Relaxed surfaces of K2SiH6 (Fm-3m)

Miller indices refer to the conventional cell with roughly a = 7.8 Å. A slab's termination, or an adsorbate's site, needn't be the most stable one. Unless it was free, the lattice is the bulk crystal's, which may come from another functional.

A (111) slab (18 H, 6 K and 3 Si atoms), relaxed in r2SCAN:
27
Lattice="5.484 0 0 -2.742 4.7493 0 0 0 26.7541" pbc="T T F"
K 2.742 1.583 7.874
H 0 1.321 7.967
H -1.598 4.089 7.967
H 1.598 4.089 7.967
Si 0 0 8.868
H 1.132 0.653 9.813
H 4.352 0.653 9.813
H 2.742 3.442 9.813
K 0 3.166 10.026
K 0 0 12.247
H -1.134 2.511 12.451
H 1.134 2.511 12.451
H 0 4.476 12.451
Si 0 3.166 13.377
H 0 1.856 14.303
H -1.134 3.821 14.303
H 1.134 3.821 14.303
K 2.742 1.583 14.507
K 0 3.166 16.728
H 1.61 0.93 16.941
H 3.874 0.93 16.941
H 2.742 2.89 16.941
Si 2.742 1.583 17.886
H 2.742 0.262 18.787
H 1.598 2.244 18.787
H 3.886 2.244 18.787
K 0 0 18.88

A (331) slab (36 H, 12 K and 6 Si atoms), relaxed in r2SCAN:
54
Lattice="5.484 0 0 2.742 11.9521 0 0 0 26.664" pbc="T T F"
H 1.156 1.109 7.845
H 4.328 1.109 7.845
K 2.742 3.172 8.512
H 5.484 2.924 8.605
Si 5.484 1.344 8.895
K 5.484 11.56 9.342
H 2.742 11.732 9.297
H 1.599 5.401 9.597
H 3.885 5.401 9.597
H 1.13 1.594 10.047
H 4.354 1.594 10.047
H 2.742 7.235 10.337
K 5.484 7.428 10.315
Si 2.742 5.669 10.677
H 2.742 4.109 11.062
K 5.484 3.767 11.161
H 4.353 9.807 11.243
H 6.615 9.807 11.243
H 1.61 5.925 11.8
H 3.874 5.925 11.8
K 5.484 0.043 11.979
H 5.484 11.629 12.003
Si 5.484 10.069 12.358
H 5.484 8.508 12.726
K 2.742 8.185 12.882
H 1.134 2.258 13.203
H 4.35 2.258 13.203
H 4.35 10.323 13.461
H 6.618 10.323 13.461
K 2.742 4.396 13.782
H 5.484 4.073 13.939
Si 5.484 2.512 14.306
K 2.742 0.586 14.685
H 5.484 0.952 14.661
H 1.61 6.656 14.864
H 3.874 6.656 14.864
H 1.131 2.774 15.421
H 4.353 2.774 15.421
K 5.484 8.815 15.503
H 2.742 8.472 15.602
Si 2.742 6.912 15.987
K 5.484 5.153 16.349
H 2.742 5.346 16.327
H 4.354 10.987 16.617
H 6.614 10.987 16.617
H 3.885 7.18 17.067
H 7.083 7.18 17.067
K 5.484 1.021 17.322
H 2.742 0.849 17.367
Si 5.484 11.237 17.769
H 5.484 9.657 18.059
K 2.742 9.41 18.152
H 4.328 11.472 18.819
H 6.64 11.472 18.819

A (551) slab (60 H, 20 K and 10 Si atoms), relaxed in r2SCAN:
90
Lattice="5.484 0 0 2.742 19.5817 0 0 0 27.5799" pbc="T T F"
H 1.156 0.694 7.878
H 4.328 0.694 7.878
K 2.742 2.688 8.714
H 5.484 2.437 8.792
Si 5.484 0.837 8.944
H 3.897 12.56 8.931
H 7.071 12.56 8.931
K 5.484 18.653 9.24
H 2.742 18.827 9.211
H 2.742 14.306 9.839
K 5.484 14.506 9.804
H 1.599 4.816 9.989
H 3.885 4.816 9.989
Si 2.742 12.705 9.999
H 1.13 0.988 10.113
H 4.354 0.988 10.113
K 5.484 10.925 10.289
H 2.742 11.116 10.267
H 2.742 6.577 10.888
K 5.484 6.764 10.886
H 4.353 16.757 10.99
H 6.615 16.757 10.99
Si 2.742 4.987 11.089
H 3.871 12.861 11.165
H 7.096 12.861 11.165
H 2.742 3.4 11.336
K 5.484 3.054 11.404
H 5.484 18.497 11.917
K 2.742 18.855 11.901
H 4.353 9.046 12.021
H 6.615 9.046 12.021
Si 5.484 16.91 12.123
H 1.61 5.144 12.23
H 3.874 5.144 12.23
H 5.484 15.322 12.341
K 2.742 14.977 12.448
H 5.484 10.794 12.936
K 2.742 11.159 12.957
Si 5.484 9.21 13.156
H 4.35 17.059 13.247
H 6.618 17.059 13.247
H 1.133 1.383 13.304
H 4.351 1.383 13.304
H 5.484 7.624 13.385
K 2.742 7.292 13.508
K 2.742 3.459 14.072
H 5.484 3.127 14.195
H 4.351 9.367 14.275
H 6.617 9.367 14.275
H 3.876 13.273 14.333
H 7.092 13.273 14.333
Si 5.484 1.541 14.424
K 5.484 19.173 14.622
H 2.742 19.538 14.644
K 5.484 15.356 15.132
H 2.742 15.01 15.239
H 1.61 5.607 15.35
H 3.874 5.607 15.35
Si 2.742 13.423 15.457
H 1.131 1.705 15.559
H 4.353 1.705 15.559
K 5.484 11.477 15.679
H 2.742 11.835 15.663
H 2.742 7.35 16.244
K 5.484 7.697 16.176
H 4.354 17.472 16.415
H 6.613 17.472 16.415
Si 2.742 5.764 16.491
H 3.873 13.576 16.59
H 7.095 13.576 16.59
K 5.484 3.987 16.694
H 2.742 4.174 16.692
H 5.484 19.217 17.313
K 2.742 19.407 17.291
H 4.354 9.763 17.467
H 6.614 9.763 17.467
H 1.599 5.935 17.59
H 3.885 5.935 17.59
Si 5.484 17.628 17.581
H 5.484 16.026 17.741
K 2.742 15.827 17.776
K 2.742 11.68 18.34
H 5.484 11.505 18.369
Si 5.484 9.913 18.636
H 4.329 17.772 18.649
H 6.639 17.772 18.649
H 5.484 8.314 18.788
K 2.742 8.063 18.866
H 4.328 10.056 19.702
H 6.64 10.056 19.702

A (110) slab (24 H, 8 K and 4 Si atoms), relaxed in r2SCAN:
36
Lattice="5.484 0 0 0 7.7555 0 0 0 26.0543" pbc="T T F"
H 1.155 0 7.867
H 4.329 0 7.867
Si 0 0 8.944
H 0 1.609 8.999
K 2.742 1.803 8.992
K 2.742 5.952 8.992
H 0 6.146 8.999
H 1.13 0 10.122
H 4.354 0 10.122
H 1.611 3.878 10.468
H 3.873 3.878 10.468
H 2.742 2.277 11.617
Si 2.742 3.878 11.613
H 2.742 5.479 11.617
K 0 1.925 11.667
K 0 5.83 11.667
H 1.608 3.878 12.745
H 3.876 3.878 12.745
H 1.134 0 13.31
H 4.35 0 13.31
Si 0 0 14.441
H 0 1.601 14.438
K 2.742 1.952 14.387
K 2.742 5.803 14.387
H 0 6.154 14.438
H 1.131 0 15.586
H 4.353 0 15.586
H 1.612 3.878 15.933
H 3.872 3.878 15.933
K 0 2.074 17.062
H 2.742 2.269 17.056
Si 2.742 3.878 17.111
H 2.742 5.487 17.056
K 0 5.681 17.062
H 1.587 3.878 18.188
H 3.897 3.878 18.188
